Relaxed structures from a DFT study of the gas-phase silylation SiH3N(CH3)2 + SiHCl3 → CH3N(CH3)SiH2SiCl3 + H2

They can include metastable forms and fragments. Learned potentials proposed many of the starting structures.

A free molecule (2 C, 3 Cl, 8 H, 1 N and 2 Si atoms, singlet), relaxed in ωB97X-D3(BJ):
16
pbc="F F F"
C 0.71 1.155 -1.31
H -0.035 1.033 -2.111
H 1.525 0.428 -1.49
H 1.134 2.171 -1.395
N 0.088 0.975 -0.008
C 0.999 1.147 1.111
H 1.432 2.162 1.101
H 1.832 0.419 1.09
H 0.463 1.018 2.064
Si -1.325 0.023 0.157
H -2.252 0.294 -0.971
H -1.963 0.29 1.471
Si -0.809 -2.246 0.093
Cl 0.126 -2.689 -1.675
Cl -2.425 -3.483 0.273
Cl 0.502 -2.697 1.6
